Relaxed point defects in SnSi9 (P21)

Each is one defect in a periodic cell, named by the atoms that it adds and removes. Nearby atoms may have rearranged, and its site needn't be the most stable one. Unless it was free, the lattice is the bulk crystal's, which may come from another functional.

One interstitial Si atom (Si163Sn18, charge +2), relaxed in r2SCAN:
181
Lattice="10.1419 -6.4637 9.7648 -10.1429 -6.4637 9.768 -10.1419 -12.9274 -9.7648" pbc="T T T"
Si -11.449 -13.792 -7.791
Sn -9.026 -12.918 -7.81
Si -7.879 -9.707 -5.887
Si -7.829 -13.788 -5.699
Si -9.079 -10.567 -4.058
Si -11.27 -16.17 -3.943
Si -4.497 -16.172 -3.939
Si -11.243 -13.776 -3.936
Si -4.479 -13.778 -3.935
Si -9.029 -12.934 -3.869
Si -4.505 -9.713 -3.946
Si -4.48 -7.318 -3.928
Si -12.223 -17.024 -1.968
Si -5.457 -17.025 -1.968
Sn -7.878 -16.148 -1.95
Si -12.346 -12.938 -2.02
Si -5.583 -12.937 -2.022
Si -5.455 -10.57 -1.971
Sn -7.875 -9.693 -1.954
Si -5.585 -6.47 -2.021
Sn -14.646 -16.151 -1.947
Si -7.855 -13.567 -1.926
Si -11.205 -13.8 -0.159
Si -4.448 -13.797 -0.156
Si -4.458 -7.336 -0.153
Si -15.794 -19.391 0.013
Si -9.034 -19.388 0.014
Si -2.275 -19.389 0.013
Si -11.253 -16.163 -0.006
Si -4.49 -16.16 -0.005
Si -9.033 -12.93 0.012
Si -2.274 -12.932 0.009
Si -4.499 -9.698 -0.005
Si -2.29 -6.457 0.005
Si -15.84 -17.025 0.163
Si -9.078 -17.026 0.156
Si -2.317 -17.024 0.162
Si -9.069 -10.567 0.16
Si -2.327 -10.571 0.156
Si -2.319 -4.096 0.16
Si -12.429 -16.802 1.931
Si -5.67 -16.803 1.928
Si 1.091 -16.797 1.931
Si -5.673 -10.34 1.933
Si 1.062 -10.346 1.931
Si 1.098 -3.837 1.931
Si -14.829 -20.253 1.977
Si -8.068 -20.262 1.975
Sn -12.403 -19.385 1.956
Sn -5.647 -19.384 1.959
Si -14.701 -16.171 2.029
Si -7.938 -16.164 2.019
Si -1.177 -16.162 2.027
Si -14.823 -13.803 1.979
Si -8.067 -13.798 1.974
Si -1.312 -13.791 1.975
Sn -12.398 -12.938 1.957
Sn -5.644 -12.921 1.953
Sn 1.126 -12.946 1.958
Si -7.94 -9.7 2.027
Si -1.207 -9.699 2.028
Si -8.07 -7.335 1.977
Si -1.358 -7.342 1.976
Sn -5.65 -6.454 1.957
Sn 1.041 -6.42 1.955
Si -1.186 -3.234 2.027
Si -9.023 -19.407 3.949
Si -2.264 -19.406 3.949
Si -15.809 -17.011 3.941
Si -9.049 -17.015 3.923
Si -2.287 -17.012 3.935
Si -11.26 -16.168 3.877
Si -4.498 -16.166 3.871
Si -9.027 -12.94 3.946
Si -2.296 -10.552 3.946
Si -9.038 -10.548 3.941
Si -11.248 -9.701 3.891
Si -4.504 -9.698 3.876
Si 2.244 -9.735 3.932
Si -2.287 -4.079 3.941
Si -4.498 -3.237 3.876
Si 2.265 -3.23 3.884
Si -15.785 -19.406 3.954
Si -2.265 -12.943 3.952
Si -2.278 -6.47 3.959
Si -11.208 -20.258 4.066
Si -4.446 -20.262 4.065
Si -11.206 -13.801 4.073
Si -4.448 -13.799 4.061
Si 2.316 -13.8 4.073
Si -4.457 -7.332 4.067
Si 2.306 -7.321 4.083
Si -12.466 -17.034 5.698
Si -5.699 -17.037 5.694
Si -12.454 -10.57 5.708
Si -5.699 -10.563 5.705
Si -5.694 -4.099 5.706
Si 1.059 -4.087 5.706
Si -7.88 -22.642 5.82
Si -7.856 -20.251 5.824
Si -7.877 -16.171 5.792
Si -1.123 -16.18 5.815
Si -7.855 -13.781 5.82
Si -1.103 -13.789 5.827
Si 1.024 -10.588 5.768
Si -7.878 -9.705 5.819
Si -1.145 -9.705 5.825
Si 5.652 -9.705 5.838
Si -7.857 -7.312 5.838
Si -1.114 -7.315 5.833
Si -12.409 -19.4 5.894
Si -5.646 -19.401 5.892
Si 1.111 -12.952 5.904
Si -12.412 -12.934 5.891
Si -5.647 -12.928 5.885
Si 5.673 -7.317 5.852
Si -5.646 -6.467 5.898
Si 1.087 -6.451 5.925
Si -8.971 -19.42 7.734
Si -8.882 -17.053 7.722
Si -8.998 -12.916 7.699
Si -2.197 -12.93 7.739
Si -8.967 -6.468 7.746
Si -2.21 -6.465 7.748
Si -8.839 -23.491 7.795
Sn -11.263 -22.621 7.817
Si -11.244 -20.039 7.84
Si -4.475 -20.028 7.838
Si -2.069 -17.038 7.791
Sn -11.289 -16.15 7.812
Sn -4.487 -16.149 7.787
Si -11.255 -13.572 7.843
Si -4.464 -13.574 7.818
Si 2.292 -13.576 7.844
Si -8.842 -10.555 7.792
Si -2.083 -10.565 7.804
Si 4.688 -10.569 7.803
Sn -11.267 -9.682 7.818
Sn -4.504 -9.689 7.813
Sn 2.27 -9.685 7.834
Si -4.479 -7.105 7.842
Si 2.291 -7.106 7.844
Si 4.558 -6.462 7.752
Si -7.83 -20.262 9.606
Si -7.843 -13.779 9.586
Si -1.054 -13.802 9.593
Si -7.827 -7.325 9.611
Si -1.064 -7.326 9.606
Si 5.695 -7.331 9.614
Si -7.904 -16.201 9.701
Si -1.097 -16.161 9.743
Si -7.873 -22.629 9.762
Si -5.654 -19.41 9.784
Si -5.634 -12.917 9.752
Si 1.115 -12.927 9.778
Si -7.872 -9.691 9.755
Si -1.106 -9.688 9.755
Si 5.65 -9.693 9.765
Si -5.682 -17.034 9.901
Si -5.7 -10.551 9.934
Si 1.062 -10.565 9.935
Si -2.23 -16.82 11.694
Si -6.874 -14.965 11.681
Si -4.631 -13.767 11.749
Sn -2.174 -12.892 11.722
Si -2.283 -10.318 11.696
Si 4.471 -10.337 11.699
Si -4.515 -16.185 11.797
Si -4.557 -9.695 11.795
Si 2.202 -9.7 11.796
Si -1.113 -9.696 13.647
Si -5.64 -19.421 13.716
Si -5.651 -17.022 13.729
Si -5.626 -12.926 13.744
Si 1.126 -12.939 13.718
Si -5.664 -10.528 13.708
Si 1.096 -10.546 13.706
Si -1.056 -13.802 13.851
Si -2.316 -10.562 15.469
Si -2.262 -12.926 15.665
Si -1.095 -13.564 17.611
